Relaxed structures from a DFT study of these cases, among others:
- tricarbonyl(2,3-dimethylbutadiene)ruthenium adsorbed on a full inhibitor layer of butanal (bound by butanal → C4H7O* + ½ H2; 3.8 per nm²) on bare Ru(0001)
- the reaction Ru(dmbd)(CO)3 → Ru(dmbd)(CO)2* + CO* (Ru(dmbd)(CO)3 = tricarbonyl(2,3-dimethylbutadiene)ruthenium) at a full inhibitor layer of butanal (bound by butanal → C4H7O* + ½ H2; 3.8 per nm²) on bare Ru(0001)
- the reaction Ru(dmbd)(CO)3 → C9H9O3Ru* + H* (by C-H scission; Ru(dmbd)(CO)3 = tricarbonyl(2,3-dimethylbutadiene)ruthenium) at a full inhibitor layer of butanal (bound by butanal → C4H7O* + ½ H2; 3.8 per nm²) on bare Ru(0001)
- the reaction [C4H7O]* + Ru(dmbd)(CO)3 → [C4H7O]Ru(dmbd)(CO)2* + CO (Ru(dmbd)(CO)3 = tricarbonyl(2,3-dimethylbutadiene)ruthenium) at a full inhibitor layer of butanal (bound by butanal → C4H7O* + ½ H2; 3.8 per nm²) on bare Ru(0001)
- tricarbonyl(2,3-dimethylbutadiene)ruthenium adsorbed on a full inhibitor layer of butanal (bound by butanal → C4H7O* + ½ H2; 3.8 per nm²), less one molecule per cell, on bare Ru(0001)
- the reaction Ru(dmbd)(CO)3 → Ru(dmbd)(CO)2* + CO* (Ru(dmbd)(CO)3 = tricarbonyl(2,3-dimethylbutadiene)ruthenium) at a full inhibitor layer of butanal (bound by butanal → C4H7O* + ½ H2; 3.8 per nm²), less one molecule per cell, on bare Ru(0001)
- the reaction [C4H7O]* + Ru(dmbd)(CO)3 → [C4H7O]Ru(dmbd)(CO)2* + CO (Ru(dmbd)(CO)3 = tricarbonyl(2,3-dimethylbutadiene)ruthenium) at a full inhibitor layer of butanal (bound by butanal → C4H7O* + ½ H2; 3.8 per nm²), less one molecule per cell, on bare Ru(0001)
- the reaction Ru(dmbd)(CO)3 → C9H9O3Ru* + H* (by C-H scission; Ru(dmbd)(CO)3 = tricarbonyl(2,3-dimethylbutadiene)ruthenium) at a full inhibitor layer of butanal (bound by butanal → C4H7O* + ½ H2; 3.8 per nm²), less one molecule per cell, on bare Ru(0001)

They can include metastable forms and reference structures, such as a clean host or a free molecule. Learned potentials proposed many of the starting structures, and made any amorphous part.

A slab (C29H45O8Ru101), relaxed in r2SCAN+rVV10 with the first 50 atoms held:
183
Lattice="13.485 0 0 -6.7425 11.6784 0 0 0 27.5" pbc="T T F"
Ru 0 1.557 6
Ru 2.697 1.557 6
Ru 5.394 1.557 6
Ru 8.091 1.557 6
Ru 10.788 1.557 6
Ru -1.349 3.893 6
Ru 1.348 3.893 6
Ru 4.045 3.893 6
Ru 6.742 3.893 6
Ru 9.439 3.893 6
Ru -2.697 6.229 6
Ru 0 6.229 6
Ru 2.697 6.229 6
Ru 5.394 6.229 6
Ru 8.091 6.229 6
Ru -4.046 8.564 6
Ru -1.349 8.564 6
Ru 1.348 8.564 6
Ru 4.045 8.564 6
Ru 6.742 8.564 6
Ru -5.394 10.9 6
Ru -2.697 10.9 6
Ru 0 10.9 6
Ru 2.697 10.9 6
Ru 5.394 10.9 6
Ru 1.348 0.779 8.126
Ru 4.045 0.779 8.126
Ru 6.742 0.779 8.126
Ru 9.439 0.779 8.126
Ru 12.136 0.779 8.126
Ru 0 3.114 8.126
Ru 2.697 3.114 8.126
Ru 5.394 3.114 8.126
Ru 8.091 3.114 8.126
Ru 10.788 3.114 8.126
Ru -1.349 5.45 8.126
Ru 1.348 5.45 8.126
Ru 4.045 5.45 8.126
Ru 6.742 5.45 8.126
Ru 9.439 5.45 8.126
Ru -2.697 7.786 8.126
Ru 0 7.786 8.126
Ru 2.697 7.786 8.126
Ru 5.394 7.786 8.126
Ru 8.091 7.786 8.126
Ru -4.046 10.121 8.126
Ru -1.349 10.121 8.126
Ru 1.348 10.121 8.126
Ru 4.045 10.121 8.126
Ru 6.742 10.121 8.126
Ru 2.685 1.566 10.241
Ru 5.39 1.551 10.245
Ru 10.791 1.558 10.227
Ru 9.44 3.889 10.232
Ru 0.005 6.224 10.229
Ru 2.678 6.235 10.248
Ru 5.416 6.206 10.249
Ru -1.351 8.567 10.248
Ru 4.041 8.565 10.236
Ru 6.741 8.553 10.244
Ru -2.71 10.91 10.231
Ru -0.002 10.901 10.219
Ru 5.38 10.896 10.25
Ru -0.008 1.55 10.255
Ru 8.093 1.568 10.256
Ru -1.35 3.893 10.265
Ru 1.358 3.887 10.256
Ru 4.033 3.878 10.265
Ru 6.767 3.908 10.267
Ru -2.69 6.228 10.268
Ru 8.085 6.221 10.255
Ru -4.056 8.563 10.259
Ru 1.344 8.551 10.251
Ru -5.406 10.884 10.264
Ru 2.693 10.887 10.265
Ru 1.331 0.744 12.289
Ru 6.732 0.781 12.257
Ru 12.135 0.78 12.27
Ru 2.722 3.103 12.338
Ru 5.378 3.084 12.285
Ru 10.735 3.112 12.287
Ru -1.304 5.442 12.306
Ru 4 5.448 12.275
Ru 1.282 5.467 12.313
Ru 5.346 7.736 12.345
Ru -2.665 7.81 12.287
Ru 2.709 7.79 12.296
Ru 8.098 7.818 12.314
Ru -4.037 10.113 12.284
Ru 1.28 10.118 12.286
Ru 4.095 10.124 12.296
Ru 6.662 10.128 12.32
Ru -1.298 10.192 12.258
Ru 9.404 0.721 12.377
Ru 3.983 0.784 12.373
Ru -0.061 3.065 12.382
Ru 8.143 3.09 12.409
Ru 6.729 5.478 12.411
Ru 9.461 5.515 12.408
Ru -0.07 7.79 12.402
C 6.678 3.986 13.764
O -0.111 10.118 14.043
O 9.567 2.831 14.094
O 0.114 5.301 14.07
C 8.817 6.424 14.117
O 5.194 9.836 14.139
C 2.732 0.398 14.156
H 1.627 0.705 14.16
C 4.148 7.622 14.203
H 3.169 8.2 14.199
H -2.162 8.601 14.194
O 3.008 2.77 14.346
H 3.85 5.404 14.282
H -3.959 9.854 14.286
C 9.789 1.516 14.39
O 5.753 3.428 14.392
C 0.345 4.023 14.422
O 8.637 7.604 14.431
C -1.242 7.988 14.365
C 5.269 8.507 14.385
C -0.077 8.802 14.369
C 8.797 0.537 14.538
C 3.517 1.559 14.474
H 7.754 0.862 14.59
C -0.666 3.071 14.592
H -1.686 3.457 14.627
H 10.769 1.332 14.824
H 1.336 3.821 14.823
C 4.041 6.301 14.938
H 2.132 10.086 14.892
C -3.85 10.78 14.917
H 12.754 0.94 15.036
Ru 8.607 4.637 14.962
H 6.1 8.203 15.024
H 0.742 8.516 15.034
H 4.397 1.458 15.116
H -2.011 6.167 15.218
H -2.828 10.718 15.305
H 4.988 6.048 15.414
H 1.938 6.409 15.426
C 2.399 11.017 15.394
C -0.376 1.882 15.48
C -1.431 7.038 15.522
H 3.485 10.976 15.524
H 0.709 1.775 15.567
H 6.736 6.419 15.584
H -5.902 10.641 15.585
H 7.287 2.473 15.788
C 2.895 6.296 15.942
H -0.462 6.666 15.857
C -4.897 10.629 16.017
C 7.446 5.901 16.231
C 9.833 4.786 16.306
C 7.818 3.218 16.387
H -3.146 8.069 16.366
H 2.877 5.357 16.498
H -4.771 9.687 16.551
H 0.607 11.104 16.606
H 8.076 6.696 16.651
H 3.007 7.119 16.654
C -2.131 7.786 16.658
C 1.691 11.084 16.744
H -4.819 11.452 16.732
H 11.418 2.142 16.831
C -0.979 2.056 16.872
H 8.651 2.692 16.876
H -1.585 8.699 16.913
O 10.507 4.811 17.242
H 8.717 0.304 17.297
H -0.603 2.965 17.347
C 6.74 5.161 17.318
C 6.915 3.839 17.39
H 1.941 10.215 17.357
H 12.753 1.204 17.51
H -2.198 7.167 17.552
H 5.242 6.658 17.68
H 5.706 2.138 17.857
C 5.921 6.009 18.242
C 6.29 2.905 18.378
H 6.568 6.676 18.823
H 7.06 2.371 18.946
H 5.324 5.426 18.943
H 5.633 3.406 19.089

A slab (C29H45O8Ru101), relaxed in r2SCAN+rVV10 with the first 50 atoms held:
183
Lattice="13.485 0 0 -6.7425 11.6784 0 0 0 27.5" pbc="T T F"
Ru 0 1.557 6
Ru 2.697 1.557 6
Ru 5.394 1.557 6
Ru 8.091 1.557 6
Ru 10.788 1.557 6
Ru -1.349 3.893 6
Ru 1.348 3.893 6
Ru 4.045 3.893 6
Ru 6.742 3.893 6
Ru 9.439 3.893 6
Ru -2.697 6.229 6
Ru 0 6.229 6
Ru 2.697 6.229 6
Ru 5.394 6.229 6
Ru 8.091 6.229 6
Ru -4.046 8.564 6
Ru -1.349 8.564 6
Ru 1.348 8.564 6
Ru 4.045 8.564 6
Ru 6.742 8.564 6
Ru -5.394 10.9 6
Ru -2.697 10.9 6
Ru 0 10.9 6
Ru 2.697 10.9 6
Ru 5.394 10.9 6
Ru 1.348 0.779 8.126
Ru 4.045 0.779 8.126
Ru 6.742 0.779 8.126
Ru 9.439 0.779 8.126
Ru 12.136 0.779 8.126
Ru 0 3.114 8.126
Ru 2.697 3.114 8.126
Ru 5.394 3.114 8.126
Ru 8.091 3.114 8.126
Ru 10.788 3.114 8.126
Ru -1.349 5.45 8.126
Ru 1.348 5.45 8.126
Ru 4.045 5.45 8.126
Ru 6.742 5.45 8.126
Ru 9.439 5.45 8.126
Ru -2.697 7.786 8.126
Ru 0 7.786 8.126
Ru 2.697 7.786 8.126
Ru 5.394 7.786 8.126
Ru 8.091 7.786 8.126
Ru -4.046 10.121 8.126
Ru -1.349 10.121 8.126
Ru 1.348 10.121 8.126
Ru 4.045 10.121 8.126
Ru 6.742 10.121 8.126
Ru 8.088 1.54 10.24
Ru 2.699 1.567 10.233
Ru 10.791 1.558 10.241
Ru 4.05 3.884 10.228
Ru 9.448 3.9 10.22
Ru 5.391 6.207 10.229
Ru -1.354 8.551 10.232
Ru 4.037 8.572 10.227
Ru 6.756 8.556 10.245
Ru -2.695 10.883 10.23
Ru 2.684 10.897 10.245
Ru 5.4 10.895 10.237
Ru 0 1.564 10.252
Ru 5.399 1.564 10.25
Ru -1.328 3.891 10.259
Ru 1.357 3.894 10.258
Ru 6.744 3.891 10.258
Ru -2.736 6.223 10.292
Ru 0.006 6.223 10.251
Ru 2.684 6.231 10.254
Ru 8.077 6.22 10.257
Ru -4.051 8.546 10.278
Ru 1.352 8.571 10.262
Ru -5.411 10.891 10.257
Ru -0.007 10.888 10.265
Ru 3.993 0.724 12.308
Ru 1.353 0.768 12.284
Ru 6.739 0.76 12.296
Ru 9.467 0.767 12.278
Ru 12.163 0.791 12.26
Ru 2.781 3.111 12.288
Ru 8.096 3.083 12.324
Ru 10.845 3.088 12.282
Ru 1.338 5.45 12.326
Ru 4.057 5.448 12.275
Ru -1.352 5.454 12.275
Ru 0.017 7.781 12.287
Ru 2.714 7.793 12.289
Ru 5.334 7.772 12.324
Ru 8.093 7.788 12.345
Ru -4.07 10.112 12.28
Ru -1.338 10.106 12.293
Ru 6.673 10.13 12.321
Ru 4.098 10.155 12.258
Ru 0.029 3.112 12.377
Ru 6.68 5.458 12.377
Ru -2.692 7.753 12.374
Ru 1.397 10.125 12.351
Ru 5.386 3.125 12.505
Ru 9.412 5.418 12.515
C 6.842 2.483 13.875
C 9.554 3.836 13.881
C 7.781 6.181 13.955
O 3.842 2.717 14.149
H -0.286 8.04 14.146
C -1.336 8.55 14.137
O 5.191 9.956 14.105
C 2.763 0.516 14.175
H 1.779 1.076 14.17
C 4.151 7.736 14.208
H 3.151 8.257 14.202
H -4.147 9.961 14.238
O 9.731 0.687 14.32
O -1.325 9.845 14.322
C 3.887 1.38 14.373
O 6.754 1.363 14.426
O 10.558 3.273 14.365
O 1.181 5.294 14.367
H 3.764 5.589 14.402
H -1.19 5.884 14.374
C 5.258 8.632 14.357
H 0.727 10.899 14.364
C 1.051 3.995 14.527
O 7.951 7.291 14.5
C -2.372 7.659 14.548
C -0.187 3.336 14.609
H -1.038 3.992 14.699
Ru 7.743 4.229 14.682
C 1.655 10.406 14.687
H 1.96 3.451 14.801
H 12.436 1.381 14.913
C -4.045 10.87 14.906
H 4.711 1.036 14.995
C 4.18 6.446 14.986
H 6.102 8.319 14.971
C 2.68 11.319 14.967
C -1.91 6.337 15.091
H -3.21 8.114 15.072
H -2.751 5.652 15.176
H 5.227 6.201 15.159
H 1.099 8.421 15.349
C -0.344 2.066 15.406
H -3.087 10.687 15.393
H -6.17 10.873 15.353
H 0.611 1.545 15.466
C 1.476 9.357 15.764
H 3.312 11.125 15.848
H 5.123 4.41 15.912
C -5.216 10.751 15.872
H 2.32 6.621 16.073
H 9.508 2.563 16.177
C 6.092 4.008 16.163
H 2.464 9.111 16.167
C 8.512 2.963 16.306
C 3.38 6.491 16.284
H -0.233 7.036 16.272
H -5.213 9.765 16.342
H 6.069 2.951 16.395
C -1.145 6.455 16.408
H 7.754 2.213 16.492
H -0.421 10.063 16.542
C 7.078 4.855 16.736
H -5.147 11.507 16.659
C -0.838 2.342 16.825
H 11.662 2.808 16.801
C 8.386 4.285 16.81
H -0.857 5.47 16.784
H 3.494 5.558 16.842
H 7.446 6.988 16.793
H 3.717 7.315 16.919
C 0.58 9.828 16.908
H 10.477 4.61 17.113
H 9.514 6.098 17.138
H 5.781 6.519 17.161
H -1.752 6.952 17.169
C 6.822 6.232 17.272
H 12.567 1.414 17.396
H -0.155 3.011 17.355
C 9.524 5.042 17.408
H 0.989 10.735 17.362
H 0.497 9.066 17.686
H 7.053 6.242 18.342
H 9.461 4.981 18.501

A slab (C20H35O5Ru100), relaxed in r2SCAN+rVV10 with the first 50 atoms held:
160
Lattice="13.485 0 0 -6.7425 11.6784 0 0 0 25" pbc="T T F"
Ru 0 1.557 6
Ru 2.697 1.557 6
Ru 5.394 1.557 6
Ru 8.091 1.557 6
Ru 10.788 1.557 6
Ru -1.349 3.893 6
Ru 1.348 3.893 6
Ru 4.045 3.893 6
Ru 6.742 3.893 6
Ru 9.439 3.893 6
Ru -2.697 6.229 6
Ru 0 6.229 6
Ru 2.697 6.229 6
Ru 5.394 6.229 6
Ru 8.091 6.229 6
Ru -4.046 8.564 6
Ru -1.349 8.564 6
Ru 1.348 8.564 6
Ru 4.045 8.564 6
Ru 6.742 8.564 6
Ru -5.394 10.9 6
Ru -2.697 10.9 6
Ru 0 10.9 6
Ru 2.697 10.9 6
Ru 5.394 10.9 6
Ru 1.348 0.779 8.126
Ru 4.045 0.779 8.126
Ru 6.742 0.779 8.126
Ru 9.439 0.779 8.126
Ru 12.136 0.779 8.126
Ru 0 3.114 8.126
Ru 2.697 3.114 8.126
Ru 5.394 3.114 8.126
Ru 8.091 3.114 8.126
Ru 10.788 3.114 8.126
Ru -1.349 5.45 8.126
Ru 1.348 5.45 8.126
Ru 4.045 5.45 8.126
Ru 6.742 5.45 8.126
Ru 9.439 5.45 8.126
Ru -2.697 7.786 8.126
Ru 0 7.786 8.126
Ru 2.697 7.786 8.126
Ru 5.394 7.786 8.126
Ru 8.091 7.786 8.126
Ru -4.046 10.121 8.126
Ru -1.349 10.121 8.126
Ru 1.348 10.121 8.126
Ru 4.045 10.121 8.126
Ru 6.742 10.121 8.126
Ru 0.003 1.541 10.238
Ru 5.4 1.546 10.25
Ru 2.682 1.564 10.239
Ru 8.09 1.555 10.249
Ru -1.354 3.896 10.239
Ru 1.352 3.89 10.241
Ru -0.001 6.224 10.24
Ru 5.404 6.205 10.225
Ru -1.35 8.564 10.233
Ru 4.036 8.57 10.234
Ru 6.757 8.556 10.235
Ru -2.688 10.878 10.239
Ru 10.78 1.564 10.254
Ru 4.038 3.879 10.251
Ru 6.737 3.878 10.276
Ru 9.426 3.887 10.265
Ru -2.708 6.228 10.26
Ru 2.686 6.229 10.26
Ru 8.078 6.228 10.256
Ru -4.055 8.553 10.264
Ru 1.349 8.57 10.28
Ru -5.408 10.894 10.274
Ru -0.004 10.893 10.264
Ru 2.698 10.895 10.266
Ru 5.391 10.885 10.251
Ru 3.988 0.745 12.347
Ru 1.358 0.775 12.307
Ru 6.728 0.797 12.283
Ru 9.421 0.816 12.31
Ru 12.15 0.777 12.273
Ru -0.047 3.082 12.348
Ru 2.75 3.136 12.297
Ru 5.348 3.111 12.349
Ru 8.055 3.116 12.302
Ru 10.796 3.143 12.308
Ru 6.773 5.433 12.294
Ru 9.396 5.437 12.297
Ru -1.291 5.458 12.277
Ru 1.286 5.462 12.329
Ru 4.048 5.452 12.277
Ru 5.375 7.735 12.335
Ru 0.005 7.786 12.281
Ru 2.705 7.784 12.304
Ru 8.081 7.754 12.294
Ru -4.082 10.098 12.288
Ru -1.358 10.085 12.339
Ru 4.108 10.121 12.311
Ru 6.686 10.106 12.336
Ru -2.743 7.737 12.376
Ru 1.351 10.144 12.389
O 3.911 2.9 14.124
O -0.091 5.242 14.107
O 5.331 9.84 14.14
C 2.826 0.714 14.246
H 1.864 1.307 14.221
O 9.13 0.903 14.339
C -1.143 3.029 14.257
H 11.349 3.562 14.269
H 4.094 5.392 14.329
C 4.329 7.598 14.254
H 3.331 8.102 14.288
C -1.713 8.327 14.303
O -1.542 9.643 14.324
C 3.97 1.571 14.377
C -0.015 3.911 14.36
H -0.799 7.701 14.449
C 5.436 8.505 14.366
H -4.22 10.236 14.391
H 11.92 0.894 14.491
C 2.386 11.287 14.501
C -2.956 7.683 14.572
C 1.219 10.489 14.605
H 0.298 11.067 14.697
H 3.347 10.825 14.769
H 9.616 5.765 14.912
H -3.758 8.359 14.861
H 4.795 1.254 15.017
H 0.833 3.611 14.98
C 4.356 6.269 14.978
H 6.299 8.207 14.966
C -4.007 11.116 15.046
C 12.339 1.752 15.065
H -2.113 5.779 15.058
H 0.874 8.394 15.082
H -0.115 1.478 15.294
H 5.38 6.052 15.301
C -3.013 6.354 15.282
C 1.29 9.295 15.537
H -3.034 10.886 15.481
H -6.099 11.144 15.605
H 2.344 9.067 15.733
H 2.346 6.348 15.77
H 10.481 2.118 16.11
C 3.367 6.21 16.137
C -5.119 11.128 16.087
C 11.52 1.887 16.346
H 3.421 5.243 16.639
H 1.708 0.322 16.741
H -0.473 9.78 16.691
H -5.068 10.232 16.71
C -3.146 6.538 16.794
H 11.541 0.957 16.919
H 3.579 6.995 16.867
C 0.586 9.577 16.862
H 11.928 2.686 16.97
H -4.039 7.117 17.042
H -2.279 7.073 17.191
H -3.216 5.575 17.302
H 1.022 10.447 17.359
H 0.668 8.722 17.538

A slab (C29H45O8Ru101), relaxed in r2SCAN+rVV10 with the first 50 atoms held:
183
Lattice="13.485 0 0 -6.7425 11.6784 0 0 0 27.5" pbc="T T F"
Ru 0 1.557 6
Ru 2.697 1.557 6
Ru 5.394 1.557 6
Ru 8.091 1.557 6
Ru 10.788 1.557 6
Ru -1.349 3.893 6
Ru 1.348 3.893 6
Ru 4.045 3.893 6
Ru 6.742 3.893 6
Ru 9.439 3.893 6
Ru -2.697 6.229 6
Ru 0 6.229 6
Ru 2.697 6.229 6
Ru 5.394 6.229 6
Ru 8.091 6.229 6
Ru -4.046 8.564 6
Ru -1.349 8.564 6
Ru 1.348 8.564 6
Ru 4.045 8.564 6
Ru 6.742 8.564 6
Ru -5.394 10.9 6
Ru -2.697 10.9 6
Ru 0 10.9 6
Ru 2.697 10.9 6
Ru 5.394 10.9 6
Ru 1.348 0.779 8.126
Ru 4.045 0.779 8.126
Ru 6.742 0.779 8.126
Ru 9.439 0.779 8.126
Ru 12.136 0.779 8.126
Ru 0 3.114 8.126
Ru 2.697 3.114 8.126
Ru 5.394 3.114 8.126
Ru 8.091 3.114 8.126
Ru 10.788 3.114 8.126
Ru -1.349 5.45 8.126
Ru 1.348 5.45 8.126
Ru 4.045 5.45 8.126
Ru 6.742 5.45 8.126
Ru 9.439 5.45 8.126
Ru -2.697 7.786 8.126
Ru 0 7.786 8.126
Ru 2.697 7.786 8.126
Ru 5.394 7.786 8.126
Ru 8.091 7.786 8.126
Ru -4.046 10.121 8.126
Ru -1.349 10.121 8.126
Ru 1.348 10.121 8.126
Ru 4.045 10.121 8.126
Ru 6.742 10.121 8.126
Ru 8.088 1.548 10.245
Ru -0.006 1.56 10.243
Ru 2.702 1.569 10.249
Ru 5.382 1.562 10.243
Ru 10.788 1.563 10.242
Ru 4.044 3.881 10.248
Ru 9.441 3.901 10.238
Ru -2.715 6.237 10.244
Ru 5.393 6.214 10.235
Ru -4.047 8.551 10.244
Ru -1.348 8.562 10.23
Ru 4.033 8.566 10.234
Ru 6.754 8.557 10.237
Ru -5.408 10.883 10.249
Ru -2.691 10.903 10.238
Ru 5.396 10.896 10.233
Ru -1.341 3.891 10.259
Ru 1.353 3.895 10.267
Ru 6.754 3.883 10.259
Ru 0.009 6.227 10.255
Ru 2.688 6.229 10.259
Ru 8.087 6.239 10.252
Ru 1.352 8.565 10.274
Ru 0 10.886 10.258
Ru 2.685 10.896 10.252
Ru 1.335 0.751 12.271
Ru 6.699 0.755 12.277
Ru 9.472 0.772 12.28
Ru 12.142 0.801 12.262
Ru 0.007 3.105 12.335
Ru 2.731 3.112 12.319
Ru 10.812 3.118 12.293
Ru 1.329 5.447 12.34
Ru 4.055 5.427 12.286
Ru -1.366 5.453 12.268
Ru 0.006 7.778 12.298
Ru 2.718 7.79 12.303
Ru 5.335 7.757 12.335
Ru -4.08 10.093 12.279
Ru -1.34 10.114 12.294
Ru 4.104 10.142 12.267
Ru 6.678 10.11 12.325
Ru 3.962 0.777 12.362
Ru 8.091 3.079 12.354
Ru 5.478 3.166 12.434
Ru 6.683 5.44 12.351
Ru 9.425 5.473 12.44
Ru -2.693 7.757 12.371
Ru 8.091 7.82 12.362
Ru 1.399 10.118 12.35
C 7.938 6.348 13.7
C 9.267 3.911 13.867
C 6.605 2.288 13.994
H 1.53 0.813 14.12
C -1.339 8.508 14.137
O 5.296 9.921 14.105
C 2.626 0.456 14.151
H -0.295 7.973 14.154
O 9.831 0.642 14.306
C 4.238 7.712 14.261
H 3.25 8.245 14.255
O -1.31 9.803 14.316
H -4.086 9.912 14.257
H 0.807 10.917 14.327
O 6.486 1.101 14.375
O 3.048 2.82 14.352
O 10.34 3.438 14.35
H -1.002 3.822 14.427
O 1.28 5.259 14.448
H -1.267 5.822 14.428
C 5.361 8.593 14.367
C 3.449 1.573 14.497
H 3.822 5.573 14.48
C -0.06 3.278 14.563
C -2.395 7.641 14.552
C 1.705 10.402 14.699
H 12.749 1.248 14.847
Ru 7.345 3.902 14.768
O 7.863 6.232 14.931
C -4.021 10.833 14.908
C 2.771 11.264 14.948
C 0.932 4.194 15.021
H 6.219 8.274 14.962
H 4.309 1.393 15.147
H -2.87 5.649 15.149
C -2.004 6.304 15.11
C 4.238 6.429 15.058
H -3.218 8.126 15.076
H 5.273 6.155 15.274
H -3.025 10.745 15.345
C -0.254 2.045 15.432
H 1.04 8.459 15.379
H -6.115 10.718 15.469
H 0.731 1.659 15.711
C 1.459 9.381 15.785
H 3.431 11.033 15.799
C -5.13 10.654 15.939
H 9.178 2.179 15.961
H 1.438 3.99 15.979
H 2.362 6.757 16.08
C 8.188 2.539 16.209
H 2.424 9.097 16.214
H 4.731 4.133 16.291
C 3.399 6.541 16.329
H 7.462 1.76 16.411
H 5.69 2.584 16.352
H 11.393 2.575 16.423
C 5.702 3.665 16.372
H -0.412 6.978 16.429
H -5.045 9.678 16.424
C -1.34 6.404 16.482
H -0.405 10.23 16.497
C -1.078 2.28 16.692
H -5.064 11.426 16.711
C 8.084 3.816 16.818
H 10.185 4.194 16.852
H -1.106 5.412 16.876
H 3.411 5.609 16.898
C 0.562 9.921 16.899
C 6.761 4.366 16.954
H 3.779 7.339 16.973
H 9.202 5.646 17.078
H 7.132 6.494 17.092
H -2.005 6.903 17.192
H 12.348 1.371 17.296
H -0.642 3.068 17.314
C 9.276 4.582 17.303
H 1.024 10.794 17.369
C 6.577 5.706 17.601
H 5.528 5.981 17.647
H 0.395 9.168 17.674
H 9.369 4.473 18.389
H 6.957 5.65 18.626

A slab (C29H45O8Ru101), relaxed in r2SCAN+rVV10 with the first 50 atoms held:
183
Lattice="13.485 0 0 -6.7425 11.6784 0 0 0 27.5" pbc="T T F"
Ru 0 1.557 6
Ru 2.697 1.557 6
Ru 5.394 1.557 6
Ru 8.091 1.557 6
Ru 10.788 1.557 6
Ru -1.349 3.893 6
Ru 1.348 3.893 6
Ru 4.045 3.893 6
Ru 6.742 3.893 6
Ru 9.439 3.893 6
Ru -2.697 6.229 6
Ru 0 6.229 6
Ru 2.697 6.229 6
Ru 5.394 6.229 6
Ru 8.091 6.229 6
Ru -4.046 8.564 6
Ru -1.349 8.564 6
Ru 1.348 8.564 6
Ru 4.045 8.564 6
Ru 6.742 8.564 6
Ru -5.394 10.9 6
Ru -2.697 10.9 6
Ru 0 10.9 6
Ru 2.697 10.9 6
Ru 5.394 10.9 6
Ru 1.348 0.779 8.126
Ru 4.045 0.779 8.126
Ru 6.742 0.779 8.126
Ru 9.439 0.779 8.126
Ru 12.136 0.779 8.126
Ru 0 3.114 8.126
Ru 2.697 3.114 8.126
Ru 5.394 3.114 8.126
Ru 8.091 3.114 8.126
Ru 10.788 3.114 8.126
Ru -1.349 5.45 8.126
Ru 1.348 5.45 8.126
Ru 4.045 5.45 8.126
Ru 6.742 5.45 8.126
Ru 9.439 5.45 8.126
Ru -2.697 7.786 8.126
Ru 0 7.786 8.126
Ru 2.697 7.786 8.126
Ru 5.394 7.786 8.126
Ru 8.091 7.786 8.126
Ru -4.046 10.121 8.126
Ru -1.349 10.121 8.126
Ru 1.348 10.121 8.126
Ru 4.045 10.121 8.126
Ru 6.742 10.121 8.126
Ru 8.086 1.55 10.248
Ru 2.698 1.564 10.237
Ru 5.391 1.565 10.243
Ru 10.791 1.564 10.244
Ru 4.053 3.881 10.242
Ru 9.44 3.895 10.235
Ru -2.717 6.235 10.246
Ru 5.397 6.208 10.236
Ru -4.05 8.547 10.244
Ru -1.346 8.555 10.229
Ru 4.034 8.572 10.23
Ru 6.753 8.558 10.232
Ru -2.692 10.883 10.227
Ru 5.394 10.896 10.239
Ru -0.005 1.56 10.256
Ru -1.339 3.888 10.261
Ru 1.355 3.895 10.259
Ru 6.742 3.882 10.268
Ru 0.012 6.221 10.251
Ru 2.686 6.229 10.256
Ru 8.079 6.23 10.259
Ru 1.354 8.564 10.271
Ru -5.412 10.889 10.252
Ru -0.002 10.884 10.257
Ru 2.687 10.896 10.252
Ru 3.981 0.725 12.316
Ru 6.724 0.746 12.278
Ru 1.349 0.763 12.282
Ru 9.468 0.769 12.28
Ru 12.151 0.799 12.268
Ru 2.776 3.109 12.285
Ru 10.801 3.118 12.294
Ru 1.329 5.442 12.338
Ru 4.052 5.45 12.288
Ru -1.364 5.454 12.265
Ru 0.006 7.774 12.294
Ru 2.719 7.788 12.296
Ru 5.34 7.764 12.328
Ru -4.088 10.091 12.277
Ru -1.339 10.106 12.291
Ru 1.396 10.112 12.345
Ru 4.102 10.144 12.273
Ru 6.679 10.114 12.329
Ru 0.006 3.108 12.38
Ru 8.062 3.083 12.363
Ru 6.667 5.433 12.367
Ru 9.421 5.47 12.44
Ru -2.696 7.761 12.367
Ru 8.083 7.811 12.355
Ru 5.408 3.141 12.605
C 7.946 6.347 13.7
C 9.266 3.924 13.881
C 6.755 2.279 14.01
O 5.269 9.905 14.113
C 2.726 0.522 14.168
H 1.729 1.068 14.155
O 3.77 2.741 14.157
C 4.222 7.691 14.244
H -0.321 8.011 14.167
H 3.232 8.223 14.24
C -1.357 8.543 14.15
O 9.75 0.647 14.315
O 10.328 3.415 14.341
O -1.328 9.841 14.319
H -4.19 9.982 14.259
H 0.777 10.824 14.322
O 6.675 1.084 14.38
C 3.827 1.407 14.382
O 1.115 5.22 14.365
H 3.825 5.536 14.412
H -1.271 5.891 14.434
C 5.34 8.577 14.367
C 0.93 3.92 14.515
C -0.333 3.307 14.596
C -2.421 7.683 14.554
H -1.17 3.983 14.69
C 1.7 10.351 14.689
H 12.163 1.414 14.848
H 1.816 3.344 14.797
Ru 7.389 3.923 14.795
O 7.864 6.259 14.933
C -4.06 10.889 14.92
H 4.639 1.069 15.022
C 4.216 6.392 15.016
H 6.196 8.258 14.966
C 2.719 11.263 14.956
H -2.884 5.684 15.136
C -2.024 6.348 15.11
H -3.25 8.17 15.063
H 0.372 1.414 15.309
C -0.537 2.011 15.337
H 5.247 6.125 15.256
H 1.095 8.385 15.363
H -3.087 10.713 15.381
H -6.172 10.852 15.423
C 1.494 9.316 15.771
H 3.365 11.068 15.827
C -5.202 10.789 15.923
H 9.241 2.242 16.026
H 2.296 6.638 15.976
H 2.471 9.053 16.187
C 8.246 2.593 16.268
H 4.761 4.126 16.337
C 3.331 6.454 16.258
H 5.747 2.594 16.383
C 5.739 3.675 16.418
H -0.447 7.034 16.433
H -5.156 9.832 16.449
H 7.528 1.809 16.478
C -1.361 6.439 16.483
H -0.39 10.09 16.518
H -5.137 11.589 16.665
C -0.936 2.235 16.794
C 8.12 3.879 16.849
H 3.35 5.51 16.807
H 11.598 2.766 16.856
H 10.211 4.291 16.862
H -1.094 5.446 16.854
H 3.664 7.249 16.93
C 0.597 9.822 16.901
C 6.784 4.404 16.98
H 9.209 5.731 17.078
H 7.151 6.53 17.118
H -2.032 6.909 17.207
H 12.434 1.281 17.316
H -0.181 2.825 17.321
C 9.299 4.671 17.317
H 1.031 10.716 17.358
C 6.569 5.749 17.605
H 5.519 6.027 17.59
H 0.477 9.066 17.681
H 9.403 4.577 18.404
H 6.89 5.703 18.65
